Relaxed structures from a DFT study of these cases:
- an O vacancy with added NH near the interface of amorphous SiO2 on amorphous InGaZnO4 (model 2)
- an O vacancy near the interface of amorphous SiO2 on amorphous InGaZnO4 (model 2)

They can include metastable forms and reference structures, such as a clean host or a free molecule. Learned potentials proposed many of the starting structures, and made any amorphous part.

A periodic cell (Ga20HIn20NO149Si35Zn20, charge +4, net moment 2 μB), relaxed in r2SCAN:
246
Lattice="11 0 0 0 11 0 0 0 26.7144" pbc="T T T"
H 0.596 6.343 0.143
O 3.457 9.043 0.131
In 10.984 9.411 0.065
Zn 8.986 1.236 0.306
O 6.981 1.428 0.264
O 7.319 3.931 0.504
Zn 10.669 3.535 0.606
O 6.734 6.812 0.685
Zn 5.787 0.114 0.831
O 6.754 9.449 0.823
Ga 2.531 10.547 1.134
O 9.609 10.59 1.127
O 9.603 6.647 1.3
Zn 2.666 7.605 1.265
N 9.665 7.898 1.351
Zn 2.218 2.603 1.702
O 3.917 6.247 1.671
O 4.206 0.05 1.782
O 9.48 2.49 1.843
O 1.386 9.169 1.755
O 0.877 4.154 2.033
O 1.58 0.86 2.164
In 8.184 9.538 2.433
In 5.702 6.668 2.535
Zn 10.528 0.772 2.559
In 7.815 3.467 2.668
O 3.402 3.351 2.937
O 1.474 6.874 2.941
Zn 10.723 6.209 3
In 2.838 5.284 3.236
O 6.476 2.068 3.346
O 7.418 7.774 3.331
O 6.731 5.091 3.545
Ga 4.591 10.292 3.455
O 9.34 4.796 3.556
O 8.895 0.027 3.658
Ga 1.645 8.607 3.683
O 3.561 8.782 3.68
O 6.41 10.292 3.718
In 0.009 3.543 3.884
Zn 4.699 2.446 3.97
Zn 1.948 0.801 4.289
O 0.214 1.625 4.302
Ga 8.282 6.329 4.298
O 4.447 6.298 4.391
O 3.892 0.639 4.502
Ga 7.316 0.905 4.534
O 9.976 7.118 4.584
O 0.942 10.037 4.601
O 1.474 4.678 5.074
O 8.705 2.029 5.241
Zn 6.911 8.856 5.173
Zn 9.918 0.347 5.315
Ga 5.705 5.134 5.266
O 4.492 3.692 5.542
Ga 3.792 7.757 5.482
O 6.99 6.698 5.643
O 1.867 7.798 5.568
O 5.095 9.076 5.992
O 6.278 1.008 6.23
Ga 2.722 3.676 6.155
In 0.217 6.453 6.207
O 8.3 9.882 6.156
O 2.393 1.847 6.291
O 6.968 4.295 6.421
Ga 1.047 9.548 6.447
In 4.296 0.151 6.536
In 9.061 3.326 6.771
O 9.449 5.392 6.848
O 10.954 0.062 6.916
O 4.26 6.702 7.012
O 2.656 9.966 7.246
Zn 6.154 2.747 7.283
Ga 7.694 5.908 7.267
Ga 0.938 1.498 7.443
O 10.792 8.384 7.387
O 0.006 3.102 7.492
Zn 7.665 0.335 7.551
Zn 5.702 7.96 7.611
Ga 8.968 8.9 7.599
O 2.783 4.212 7.933
O 7.678 7.637 7.992
O 1.143 6.164 8.112
O 8.032 2.193 8.213
Ga 3.097 6.172 8.346
O 4.493 0.65 8.569
Zn 0.828 4.33 8.758
Zn 3.431 2.542 8.869
O 8.314 10.075 8.907
O 5.412 3.109 8.986
O 7.283 5.254 8.996
O 1.747 1.455 9.084
Ga 0.617 7.804 9.211
O 5.29 8.806 9.212
In 3.448 9.793 9.203
O 2.551 7.769 9.461
O 4.273 5.849 9.776
Ga 5.712 4.675 9.899
O 10.065 7.115 9.863
Ga 8.59 2.545 9.969
Ga 8.715 5.897 10.012
O 10.017 1.406 10.09
O 0.453 9.505 10.094
Zn 9.76 10.487 10.181
In 5.235 1.298 10.533
Ga 0.719 1.924 10.526
O 9.317 4.198 10.479
In 6.933 8.848 10.459
O 1.066 3.796 10.708
O 3.708 2.67 10.836
O 7.291 1.985 11.15
O 3.443 10.672 11.073
O 7.876 7.019 11.217
Ga 3.802 7.069 11.169
O 6.01 10.559 11.399
O 8.645 9.664 11.629
Ga 2.74 3.915 11.668
O 5.993 4.7 11.701
In 1.553 10.084 11.778
O 5.379 7.845 11.942
Zn 10.547 4.537 12.009
O 0.901 1.082 12.116
O 3.056 5.665 12.226
O 2.762 8.265 12.206
In 9.626 7.916 12.295
O 10.899 6.324 12.502
In 7.478 0.265 12.648
Zn 6.954 3.327 12.671
In 4.382 9.644 12.794
In 6.713 6.321 12.857
Zn 1.508 7.051 13.159
O 0.35 8.974 13.326
O 2.498 3.419 13.408
O 6.11 1.865 13.535
O 8.094 4.667 13.542
O 10.366 3.444 13.657
O 9.007 0.714 13.833
O 2.458 10.435 13.804
In 0.936 2.042 13.941
O 8.235 7.444 13.878
O 5.678 10.484 14.178
In 3.424 5.027 14.306
O 5.258 6.144 14.419
Si 1.156 9.807 14.515
Si 9.173 4.056 14.618
Si 5.589 0.992 14.811
O 0.175 0.034 14.969
O 2.142 6.505 15.048
Si 9.529 10.944 15.129
O 8.961 9.453 15.247
O 4.109 1.453 15.269
O 8.331 2.963 15.45
Si 8.187 8.054 15.383
O 4.03 8.19 15.598
O 9.835 5.033 15.742
Si 5.297 7.18 15.71
O 1.626 2.446 15.766
O 6.606 8.087 15.758
O 1.449 8.904 15.803
O 6.594 1.126 16.077
Si 2.526 7.737 16.069
Si 3.146 2.363 16.183
O 3.866 3.93 16.153
O 9.189 0.704 16.497
Si 8.004 1.794 16.512
O 8.887 7.252 16.573
O 5.085 6.175 16.96
Si 9.394 5.819 17.101
Si 4.654 4.69 17.425
O 2.565 7.466 17.641
O 3.165 1.904 17.712
O 5.923 3.817 17.809
O 8.216 5.033 17.878
O 8.016 2.367 18.008
O 10.56 6.107 18.18
O 0.742 0.724 18.433
Si 7.404 3.774 18.47
O 3.629 4.767 18.643
Si 2.006 1.72 18.817
Si 2.577 7.872 19.213
O 1.368 3.135 19.269
O 9.855 9.723 19.286
O 2.985 9.408 19.496
Si 10.847 10.998 19.585
Si 10.855 6.501 19.728
O 1.127 7.485 19.788
O 2.868 1.042 20.014
O 3.646 6.985 20.02
O 7.357 3.764 20.072
Si 3.776 5.392 20.137
O 9.907 1.075 20.384
O 0.108 5.107 20.54
O 9.687 7.368 20.466
Si 9.284 8.927 20.617
Si 2.54 10.558 20.555
Si 1.241 3.953 20.653
O 5.228 5.146 20.722
O 0.941 10.459 20.671
O 2.639 4.687 21.036
O 7.689 8.97 20.991
Si 6.544 4.45 21.273
Si 9.372 0.521 21.811
O 0.961 2.845 21.808
O 7.483 5.603 21.894
O 9.793 9.907 21.881
O 7.751 0.468 21.95
O 3.172 10.453 22.023
Si 7.222 9.937 22.226
O 6.076 3.334 22.343
O 5.633 9.789 22.337
O 10.02 1.438 22.979
Si 4.423 10.61 22.996
Si 0.429 2.207 23.163
Si 8.271 5.892 23.244
O 4.97 1.1 23.291
O 9.572 4.907 23.334
O 8.978 7.357 23.363
Si 5.424 2.606 23.59
O 7.789 9.619 23.746
O 1.378 1.202 24.047
O 4.05 3.303 24.182
O 0.929 5.926 24.225
O 0.403 3.403 24.268
Si 10.731 4.836 24.416
Si 8.881 8.614 24.366
O 3.948 9.996 24.429
O 7.305 5.605 24.496
O 6.526 2.723 24.804
O 3.123 7.426 24.776
O 10.273 9.191 24.913
Si 2.123 6.273 25.237
Si 3.984 8.694 25.356
O 5.536 8.238 25.465
Si 1.205 1.333 25.651
Si 3.538 3.48 25.687
O 2.852 4.942 25.82
O 8.17 8.007 25.766
O 10.15 4.939 25.981
O 10.785 1.829 26.284
O 2.39 2.395 26.258
In 8.136 5.64 26.302
O 1.527 10.864 26.28
Si 6.387 2.852 26.4
Si 6.73 8.182 26.513
O 1.3 6.945 26.561
O 4.799 3.168 26.702

A periodic cell (Ga20HIn20NO149Si35Zn20, charge +2), relaxed in r2SCAN:
246
Lattice="11 0 0 0 11 0 0 0 26.7144" pbc="T T T"
H 0.543 6.378 0.142
O 3.448 9.059 0.125
In 10.859 9.257 0.13
Zn 9.04 1.332 0.295
O 7.027 1.539 0.314
O 7.297 4.036 0.533
Zn 10.762 3.644 0.561
O 6.59 6.914 0.658
O 6.758 9.539 0.819
Zn 5.862 0.217 0.938
Ga 2.518 10.563 1.122
O 9.674 10.712 1.081
Zn 2.645 7.619 1.282
O 9.418 6.489 1.378
N 9.714 7.973 1.478
Zn 2.319 2.577 1.738
O 3.876 6.247 1.674
O 4.212 0.08 1.773
O 9.538 2.666 1.837
O 1.472 9.187 1.835
O 1.03 4.136 1.982
O 1.607 0.877 2.191
In 8.312 9.391 2.343
Zn 10.537 0.822 2.524
In 5.665 6.687 2.533
In 7.785 3.463 2.657
Zn 10.649 7.145 2.916
O 3.5 3.352 2.97
O 1.511 6.916 3.051
In 2.795 5.264 3.209
O 6.538 2.046 3.444
O 7.361 7.707 3.403
Ga 4.595 10.326 3.444
O 6.686 5.077 3.51
O 8.902 10.977 3.579
In 10.993 3.682 3.739
Ga 1.767 8.675 3.708
O 3.646 8.779 3.736
O 6.4 10.264 3.713
Zn 4.739 2.411 4.054
O 9.085 4.345 4.235
Zn 1.902 0.895 4.324
O 0.138 1.725 4.257
Ga 8.226 6.177 4.299
O 4.424 6.258 4.412
O 3.866 0.625 4.526
Ga 7.343 0.761 4.532
O 0.959 10.053 4.647
O 9.906 6.93 4.652
O 1.468 4.689 5.085
Zn 6.908 8.775 5.097
Zn 10.036 0.135 5.199
Ga 5.685 5.096 5.281
Ga 3.815 7.709 5.513
O 4.484 3.665 5.604
O 1.886 7.806 5.63
O 8.667 1.518 5.68
O 6.969 6.61 5.707
O 5.135 9.005 6.029
O 8.357 9.707 6.029
Ga 2.692 3.657 6.14
O 6.224 0.959 6.247
In 0.233 6.375 6.205
O 2.328 1.838 6.255
O 6.981 4.222 6.406
In 4.346 0.068 6.542
In 9.071 3.357 6.526
Ga 1.086 9.494 6.489
O 10.972 10.986 6.934
O 9.485 5.383 7.078
O 4.268 6.652 7.052
Zn 6.193 2.678 7.311
Ga 7.693 5.845 7.297
O 2.696 9.926 7.27
Zn 7.945 0.468 7.35
Ga 0.881 1.486 7.406
O 10.959 3.082 7.441
O 10.8 8.327 7.417
Ga 8.961 8.861 7.535
Zn 5.744 7.909 7.61
O 2.745 4.172 7.932
O 1.151 6.151 8.145
O 7.724 7.592 8.082
O 8.071 2.319 8.184
Ga 3.09 6.113 8.355
O 4.436 0.651 8.589
Zn 0.759 4.301 8.711
Zn 3.399 2.502 8.845
O 8.364 10.131 8.78
O 5.403 3.082 9.002
O 7.228 5.251 9.028
O 1.693 1.457 9.059
Ga 0.622 7.79 9.207
O 5.293 8.782 9.198
In 3.459 9.78 9.216
O 2.567 7.746 9.511
O 4.224 5.789 9.81
Ga 8.595 2.612 9.911
Ga 5.684 4.649 9.918
Ga 8.702 5.933 9.963
O 10.134 7.094 10.014
O 9.988 1.434 10.124
O 0.478 9.513 10.068
Zn 9.791 10.505 10.06
In 6.964 8.883 10.379
In 5.257 1.322 10.484
Ga 0.701 1.935 10.512
O 9.3 4.249 10.494
O 1.044 3.808 10.702
O 3.676 2.646 10.828
O 7.309 2.028 11.127
Ga 3.749 7.086 11.146
O 3.441 10.652 11.089
O 7.851 7.046 11.182
O 6.029 10.576 11.366
O 8.673 9.684 11.542
Ga 2.73 3.922 11.636
O 5.953 4.699 11.731
In 1.542 10.088 11.775
O 5.337 7.848 11.921
Zn 10.54 4.565 11.993
O 0.899 1.087 12.102
O 3.012 5.676 12.22
In 9.632 7.913 12.224
O 2.732 8.268 12.246
In 7.54 0.306 12.548
O 10.848 6.307 12.648
Zn 6.966 3.344 12.661
In 6.691 6.355 12.819
In 4.388 9.648 12.771
Zn 1.487 7.05 13.167
O 0.315 9.007 13.318
O 2.507 3.421 13.388
O 6.158 1.847 13.515
O 10.348 3.43 13.643
O 8.082 4.693 13.557
O 8.996 0.699 13.838
O 8.203 7.505 13.833
O 2.436 10.46 13.813
In 0.94 2.048 13.915
O 5.652 10.472 14.179
In 3.429 5.037 14.27
O 5.255 6.161 14.413
Si 1.137 9.817 14.508
Si 9.17 4.058 14.608
Si 5.603 0.984 14.779
O 0.164 0.04 14.995
O 2.149 6.492 15.061
Si 9.52 10.947 15.139
O 4.126 1.486 15.221
O 8.96 9.458 15.292
Si 8.176 8.061 15.354
O 8.315 2.976 15.451
O 4.023 8.197 15.614
O 1.633 2.465 15.739
O 9.856 5.003 15.748
Si 5.291 7.189 15.706
O 6.602 8.092 15.762
O 1.435 8.893 15.786
O 6.581 1.131 16.072
Si 3.157 2.376 16.141
O 3.878 3.942 16.138
Si 2.517 7.734 16.065
O 9.175 0.723 16.501
Si 7.985 1.808 16.51
O 8.877 7.223 16.523
O 5.089 6.183 16.959
Si 9.398 5.811 17.084
Si 4.653 4.698 17.416
O 2.546 7.463 17.64
O 3.167 1.895 17.665
O 5.92 3.836 17.83
O 8.224 5.036 17.879
O 7.994 2.377 18.013
O 10.556 6.125 18.166
O 0.734 0.713 18.393
Si 7.403 3.791 18.487
O 3.624 4.766 18.631
Si 2 1.713 18.763
O 1.367 3.129 19.219
Si 2.574 7.857 19.213
O 9.858 9.706 19.262
O 2.989 9.392 19.488
Si 10.843 10.99 19.555
Si 10.849 6.488 19.724
O 1.129 7.465 19.799
O 2.872 1.037 19.951
O 3.646 6.968 20.015
O 7.374 3.812 20.092
Si 3.772 5.373 20.133
O 9.902 1.071 20.341
O 0.1 5.077 20.507
O 9.683 7.362 20.457
Si 2.545 10.566 20.522
Si 1.233 3.918 20.624
Si 9.279 8.924 20.606
O 0.947 10.461 20.634
O 5.217 5.121 20.73
O 2.624 4.664 21.013
O 7.684 8.976 20.971
Si 6.533 4.439 21.315
O 0.974 2.773 21.745
Si 9.367 0.528 21.778
O 9.799 9.919 21.845
O 7.744 0.475 21.891
O 7.411 5.58 22.023
O 3.186 10.504 21.979
Si 7.213 9.949 22.208
O 6.054 3.275 22.326
O 5.622 9.793 22.321
O 10.014 1.453 22.936
Si 4.409 10.607 22.996
Si 0.442 2.195 23.14
O 4.989 1.075 23.34
O 9.622 4.96 23.279
Si 8.278 5.886 23.336
O 8.913 7.386 23.367
Si 5.43 2.592 23.618
O 7.798 9.671 23.714
O 1.352 1.18 24.046
O 4.052 3.296 24.177
O 0.459 3.439 24.168
O 0.98 5.956 24.178
Si 10.778 4.864 24.369
Si 8.863 8.65 24.373
O 3.84 9.977 24.375
O 7.435 5.568 24.656
O 6.536 2.746 24.815
O 3.165 7.392 24.814
O 10.265 9.21 24.887
Si 2.127 6.264 25.257
O 5.544 8.381 25.403
Si 3.964 8.716 25.355
Si 1.192 1.298 25.662
Si 3.532 3.458 25.688
O 2.821 4.906 25.818
O 8.127 8.091 25.765
O 10.237 4.96 25.92
O 10.806 1.921 26.244
O 2.426 2.333 26.238
O 1.449 10.834 26.311
Si 6.412 2.944 26.414
In 8.25 5.807 26.483
Si 6.688 8.277 26.511
O 1.296 6.93 26.57
O 4.806 3.198 26.695

A periodic cell (Ga20HIn20NO149Si35Zn20, charge +4), relaxed in r2SCAN:
246
Lattice="11 0 0 0 11 0 0 0 26.7144" pbc="T T T"
O 3.636 9.189 0.048
O 6.648 0.84 0.188
Zn 8.707 0.879 0.325
O 6.925 6.435 0.418
Zn 10.412 3.155 0.468
O 1.521 6.361 0.465
O 9.536 6.557 0.456
Zn 5.317 10.394 0.533
O 7.011 3.428 0.582
N 10.3 7.381 0.862
O 6.522 8.92 0.973
O 9.424 10.255 1.085
Ga 2.342 10.496 1.178
H 1.055 4.896 1.266
Zn 2.791 7.6 1.319
Zn 2.247 2.519 1.619
O 9.273 2.219 1.743
O 0.753 4.025 1.671
O 4.194 6.382 1.731
O 4.064 0.01 1.844
O 1.544 9.031 1.967
O 1.409 0.87 2.06
In 6.072 6.655 2.388
In 8.054 9.503 2.493
Zn 0.021 7.175 2.646
Zn 10.473 0.844 2.664
In 7.796 3.325 2.735
O 7.934 7.475 2.906
O 3.219 3.386 2.975
O 1.779 6.847 3.236
O 6.447 1.92 3.426
O 6.478 4.822 3.356
In 3.245 5.403 3.35
Ga 4.66 10.392 3.49
O 9.283 4.663 3.614
O 8.959 10.96 3.691
In 0.214 3.9 3.822
Zn 4.68 2.504 3.911
Ga 1.909 8.691 3.853
O 3.76 8.867 3.926
O 6.468 10.124 3.904
O 0.27 1.93 4.228
Ga 8.692 6.355 4.22
Zn 1.939 0.98 4.4
O 3.918 0.722 4.545
O 4.67 6.437 4.516
O 10.323 7.179 4.452
Ga 7.335 0.822 4.622
O 1.077 10.161 4.665
Ga 5.87 5.117 5.123
O 1.559 4.817 5.194
O 8.716 1.92 5.324
O 7.25 6.703 5.348
Zn 9.931 0.278 5.389
O 4.509 3.796 5.448
Ga 3.96 7.836 5.616
O 2.024 7.944 5.739
Zn 7.019 8.817 5.655
Ga 2.81 3.796 6.21
In 0.394 6.546 6.197
O 6.336 1.021 6.327
O 2.456 1.975 6.347
O 5.176 9.148 6.317
O 7.028 4.351 6.4
O 8.496 9.948 6.358
Ga 1.153 9.678 6.505
In 4.364 0.235 6.587
O 9.506 5.486 6.646
In 9.146 3.387 6.657
O 0.04 0.192 6.948
Ga 7.75 6.003 7.124
O 4.25 6.749 7.155
Zn 6.268 2.785 7.305
O 10.917 8.525 7.371
O 2.694 10.211 7.351
Ga 1.005 1.614 7.482
Zn 7.812 0.376 7.622
O 10.997 3.165 7.576
O 7.486 7.786 7.622
Zn 5.565 7.952 7.949
Ga 9.045 8.801 7.871
O 2.795 4.316 7.994
O 8.115 2.288 8.209
O 1.071 6.206 8.23
Ga 3.009 6.314 8.438
O 4.615 0.688 8.662
Zn 0.822 4.378 8.807
Zn 3.464 2.671 8.919
O 7.236 5.505 8.928
O 5.45 3.233 8.959
O 1.799 1.56 9.147
O 8.255 10.054 9.079
O 9.7 7.379 9.198
Ga 0.529 7.915 9.185
O 2.421 7.993 9.34
In 3.478 9.911 9.277
O 5.152 8.626 9.652
Ga 5.709 4.822 9.845
O 4.208 5.949 9.858
Ga 8.646 2.693 9.951
Ga 8.666 6.067 9.978
O 10.039 1.516 10.167
Zn 9.686 10.625 10.334
O 9.351 4.389 10.412
O 0.205 9.384 10.419
In 5.299 1.448 10.539
Ga 0.761 2.01 10.585
In 6.951 8.996 10.672
O 1.1 3.884 10.774
O 3.809 2.859 10.875
O 3.418 10.831 11.13
O 7.346 2.127 11.152
Ga 4.053 7.216 11.251
O 8.031 7.172 11.31
O 6.006 10.732 11.494
O 6.101 4.91 11.635
Ga 2.791 4.072 11.7
O 8.613 9.829 11.836
In 1.57 10.146 11.825
Zn 10.577 4.702 11.987
O 0.001 6.562 12.116
O 2.887 8.388 12.148
O 0.905 1.145 12.17
O 5.531 7.978 12.209
O 3.158 5.81 12.298
In 9.694 8.134 12.463
Zn 6.94 3.477 12.611
In 7.483 0.452 12.761
In 4.404 9.823 12.865
In 6.824 6.418 12.965
Zn 1.6 7.135 13.042
O 2.495 3.558 13.43
O 0.457 9.008 13.438
O 6.174 2.047 13.595
O 10.406 3.638 13.646
O 8.089 4.738 13.579
O 9.075 0.82 13.907
In 0.933 2.176 13.949
O 2.514 10.511 13.861
O 8.385 7.457 14.009
O 5.702 10.67 14.242
In 3.437 5.145 14.365
O 5.32 6.175 14.519
Si 9.191 4.158 14.642
Si 1.229 9.897 14.611
Si 5.62 1.179 14.866
O 0.225 0.114 15.021
O 2.122 6.641 15.015
Si 9.582 0.024 15.192
O 4.139 1.679 15.263
O 9.015 9.524 15.284
O 8.455 3.011 15.483
Si 8.236 8.132 15.484
O 4.049 8.245 15.653
O 1.608 2.558 15.78
O 9.787 5.176 15.758
Si 5.325 7.25 15.778
O 6.635 8.168 15.766
O 1.517 9.031 15.922
O 6.629 1.263 16.127
Si 2.536 7.799 16.114
Si 3.128 2.502 16.208
O 3.765 4.099 16.25
O 9.211 0.745 16.572
Si 8.064 1.877 16.562
O 8.868 7.354 16.727
O 5.073 6.301 17.068
Si 9.409 5.898 17.17
O 6.068 3.91 17.452
Si 4.727 4.768 17.453
O 3.178 1.94 17.696
O 2.545 7.431 17.671
O 8.292 5.111 18.04
O 8.082 2.461 18.052
O 10.665 6.137 18.146
O 0.758 0.728 18.324
Si 7.37 3.845 18.429
Si 1.999 1.721 18.775
O 3.961 4.645 18.841
O 9.864 9.701 19.092
O 1.357 3.137 19.218
Si 2.59 7.824 19.254
Si 10.815 10.996 19.436
O 2.963 9.366 19.542
Si 10.861 6.475 19.726
O 1.169 7.4 19.878
O 2.838 1.014 19.965
O 6.907 3.754 19.952
O 3.696 6.942 20.015
O 9.84 1.075 20.18
Si 3.791 5.365 20.292
O 9.661 7.375 20.354
Si 9.22 8.929 20.407
O 0.001 5.048 20.507
Si 2.462 10.553 20.536
Si 1.16 3.913 20.623
O 7.6 8.973 20.637
O 0.861 10.465 20.57
O 2.516 4.704 21.015
O 5.057 5.159 21.234
Si 6.433 4.36 21.358
O 7.6 0.473 21.597
Si 9.226 0.534 21.584
O 0.894 2.757 21.737
O 7.584 5.417 21.75
O 9.643 9.924 21.678
O 5.439 9.793 21.83
Si 7.039 9.943 21.831
O 2.999 10.515 22.046
O 6.131 3.148 22.408
O 9.822 1.46 22.774
Si 4.373 10.435 22.851
Si 0.276 2.114 23.065
Si 8.244 5.934 23.11
O 8.793 7.45 23.154
O 9.572 5.027 23.341
O 5.046 0.831 23.356
O 7.462 9.624 23.387
Si 5.402 2.379 23.598
O 1.119 1.006 23.94
O 3.96 2.993 24.111
Si 8.622 8.757 24.092
O 0.301 3.305 24.17
O 4.009 9.57 24.171
O 7.16 5.686 24.277
Si 10.58 4.686 24.514
O 9.987 9.499 24.508
O 0.717 5.806 24.752
O 6.418 2.569 24.9
O 2.9 7.248 25.083
Si 3.948 8.463 25.319
O 5.444 7.872 25.468
Si 0.96 1.051 25.55
Si 3.367 3.128 25.594
O 8.051 8.305 25.587
Si 2.022 6.018 25.687
O 2.886 4.636 25.815
O 9.712 4.403 25.893
In 7.679 4.88 25.987
O 10.51 1.479 26.144
O 2.128 2.14 26.127
O 1.337 10.599 26.236
Si 6.741 7.882 26.404
In 10.633 9.267 26.397
Si 6.116 2.321 26.485
O 4.517 2.63 26.678

A periodic cell (Ga20HIn20NO149Si35Zn20, charge +4), relaxed in r2SCAN:
246
Lattice="11 0 0 0 11 0 0 0 26.7144" pbc="T T T"
In 10.968 9.397 0.048
O 3.487 9.065 0.146
O 6.993 1.151 0.193
O 1.584 6.492 0.161
O 10.063 7.313 0.236
Zn 8.969 1.006 0.345
O 6.718 6.668 0.528
Zn 10.605 3.323 0.587
O 7.281 3.68 0.602
H 1.322 5.712 0.693
Zn 5.718 10.942 0.83
O 6.57 9.226 1.032
N 9.709 6.516 1.09
Ga 2.507 10.518 1.168
Zn 2.796 7.635 1.337
O 9.572 10.357 1.278
Zn 2.196 2.6 1.641
O 4.04 6.258 1.757
O 1.383 9.112 1.78
O 9.462 2.309 1.86
O 0.868 4.13 1.866
O 4.181 10.999 1.864
O 1.54 0.853 2.156
In 5.916 6.522 2.462
In 8.085 9.45 2.576
Zn 10.5 0.718 2.654
Zn 10.709 6.48 2.78
In 7.879 3.253 2.888
O 7.813 7.428 2.945
O 3.258 3.309 3.035
O 1.551 6.847 3.022
O 6.402 1.809 3.271
In 2.962 5.321 3.308
O 6.537 4.78 3.461
Ga 4.599 10.239 3.523
O 9.357 4.794 3.565
Ga 1.645 8.598 3.746
In 0.13 3.663 3.806
O 3.553 8.759 3.777
O 8.848 10.964 3.775
Zn 4.69 2.41 3.892
O 6.399 10.033 3.935
Zn 1.929 0.841 4.239
O 0.203 1.727 4.338
Ga 8.543 6.359 4.338
O 3.865 0.616 4.524
O 4.491 6.309 4.483
O 10.179 7.225 4.52
Ga 7.249 0.797 4.586
O 0.945 10.084 4.6
O 8.562 2.199 5.032
O 1.522 4.74 5.095
Ga 5.743 5.071 5.149
Zn 9.859 0.429 5.381
O 7.068 6.736 5.4
Ga 3.799 7.761 5.543
O 4.532 3.639 5.553
Zn 6.884 8.844 5.65
O 1.883 7.872 5.657
O 6.248 1.032 6.229
Ga 2.762 3.743 6.153
In 0.247 6.537 6.215
O 4.994 9.099 6.238
O 2.455 1.926 6.37
O 6.93 4.378 6.434
O 8.326 9.986 6.403
Ga 1.037 9.669 6.457
In 4.243 0.231 6.574
O 9.355 5.495 6.625
In 8.998 3.383 6.653
O 10.95 0.203 6.923
O 4.126 6.721 7.117
Zn 6.065 2.796 7.173
Ga 7.61 6.019 7.165
O 2.565 10.207 7.347
Ga 0.957 1.606 7.444
O 10.81 8.54 7.357
O 10.903 3.148 7.492
Zn 7.484 0.319 7.71
O 7.357 7.793 7.689
O 2.646 4.355 7.908
Zn 5.424 7.939 7.901
Ga 8.927 8.828 7.858
O 7.992 2.253 8.161
O 0.925 6.193 8.223
Ga 2.89 6.276 8.409
O 4.905 0.309 8.591
Zn 0.614 4.378 8.787
O 5.295 3.155 8.882
O 7.138 5.452 8.948
Zn 3.299 2.886 8.987
O 1.769 1.62 9.111
O 8.148 10.044 9.115
O 9.595 7.383 9.169
Ga 0.425 7.914 9.163
In 3.446 9.802 9.226
O 2.322 7.958 9.276
O 5.057 8.437 9.703
Ga 5.608 4.735 9.834
O 4.078 5.841 9.837
Ga 8.569 2.664 9.893
Ga 8.592 6.043 9.954
O 9.992 1.515 10.125
O 9.347 4.367 10.31
Zn 9.619 10.627 10.325
In 5.168 1.35 10.443
O 0.139 9.374 10.415
Ga 0.709 2.019 10.56
O 1.07 3.892 10.74
In 6.899 8.958 10.663
O 3.799 2.892 10.887
O 3.389 10.859 11.01
O 7.255 2.109 11.083
Ga 4.08 7.214 11.183
O 8.007 7.149 11.298
O 5.948 10.695 11.485
O 6.053 4.9 11.606
Ga 2.758 4.12 11.686
O 8.569 9.816 11.829
In 1.562 10.156 11.768
Zn 10.541 4.712 11.944
O 0.889 1.149 12.134
O 0.002 6.566 12.051
O 2.895 8.414 12.054
O 5.525 7.958 12.23
O 3.155 5.844 12.296
In 9.692 8.135 12.415
Zn 6.893 3.459 12.564
In 7.443 0.45 12.725
In 4.402 9.805 12.858
In 6.825 6.399 12.95
Zn 1.613 7.145 12.982
O 2.479 3.582 13.407
O 0.472 8.993 13.401
O 8.099 4.724 13.502
O 6.169 2.047 13.59
O 10.406 3.64 13.602
O 9.063 0.864 13.837
O 2.514 10.518 13.792
In 0.935 2.188 13.919
O 8.409 7.444 13.975
O 5.72 10.664 14.232
In 3.444 5.149 14.356
O 5.346 6.144 14.504
Si 9.194 4.174 14.595
Si 1.235 9.902 14.561
Si 5.627 1.173 14.861
O 0.218 0.119 14.953
O 2.143 6.662 14.986
Si 9.569 0.063 15.12
O 4.128 1.629 15.241
O 8.979 9.572 15.196
Si 8.275 8.146 15.437
O 8.436 3.056 15.455
O 4.099 8.232 15.618
O 1.623 2.566 15.748
O 9.816 5.204 15.69
Si 5.364 7.221 15.761
O 6.683 8.123 15.764
O 1.57 9.063 15.878
O 6.625 1.307 16.129
Si 2.575 7.818 16.078
Si 3.14 2.484 16.184
O 3.839 4.057 16.208
O 9.216 0.785 16.506
Si 8.07 1.92 16.542
O 9 7.424 16.663
O 5.119 6.263 17.043
Si 9.443 5.934 17.107
Si 4.708 4.757 17.467
O 2.594 7.457 17.634
O 3.179 1.933 17.674
O 6.007 3.877 17.714
O 8.238 5.177 17.868
O 8.128 2.514 18.028
O 10.648 6.101 18.16
O 0.784 0.717 18.38
Si 7.448 3.902 18.467
O 3.772 4.728 18.75
Si 2.034 1.718 18.788
O 1.407 3.135 19.244
Si 2.624 7.847 19.22
O 9.921 9.683 19.207
O 3.017 9.388 19.49
Si 10.882 10.98 19.525
Si 10.903 6.469 19.728
O 1.19 7.432 19.813
O 2.917 1.029 19.957
O 3.706 6.972 20.024
O 7.322 3.921 20.058
Si 3.813 5.385 20.238
O 9.911 1.056 20.278
O 9.726 7.345 20.429
O 0.098 5.059 20.52
Si 9.313 8.905 20.54
Si 2.573 10.56 20.527
Si 1.246 3.919 20.646
O 0.972 10.474 20.63
O 7.711 8.926 20.87
O 5.192 5.154 20.983
O 2.611 4.694 21.057
Si 6.577 4.472 21.374
Si 9.337 0.505 21.695
O 7.713 0.432 21.755
O 0.976 2.767 21.76
O 9.795 9.906 21.785
O 7.518 5.606 22.018
O 3.199 10.497 21.996
Si 7.205 9.899 22.089
O 5.619 9.665 22.201
O 6.209 3.234 22.356
O 9.964 1.422 22.873
Si 4.473 10.508 22.952
Si 0.405 2.117 23.101
O 5.169 0.93 23.294
O 9.67 4.982 23.347
Si 8.348 5.94 23.345
O 8.989 7.431 23.449
Si 5.556 2.46 23.582
O 7.772 9.683 23.613
O 1.307 1.065 23.987
O 4.123 3.063 24.133
O 0.413 3.294 24.214
O 0.986 5.798 24.437
Si 8.838 8.748 24.376
O 3.923 9.878 24.351
Si 10.763 4.726 24.468
O 7.42 5.639 24.616
O 6.614 2.641 24.828
O 3.08 7.344 24.908
O 10.219 9.402 24.887
Si 2.238 6.075 25.396
Si 3.96 8.642 25.366
O 5.509 8.211 25.464
Si 1.161 1.202 25.592
Si 3.603 3.241 25.632
O 3.093 4.758 25.776
O 8.102 8.342 25.799
O 10.101 4.636 25.97
O 2.344 2.28 26.189
O 10.728 1.62 26.253
O 1.552 10.769 26.269
Si 6.419 2.62 26.428
In 8.152 5.364 26.442
Si 6.697 8.122 26.519
O 4.8 2.822 26.685
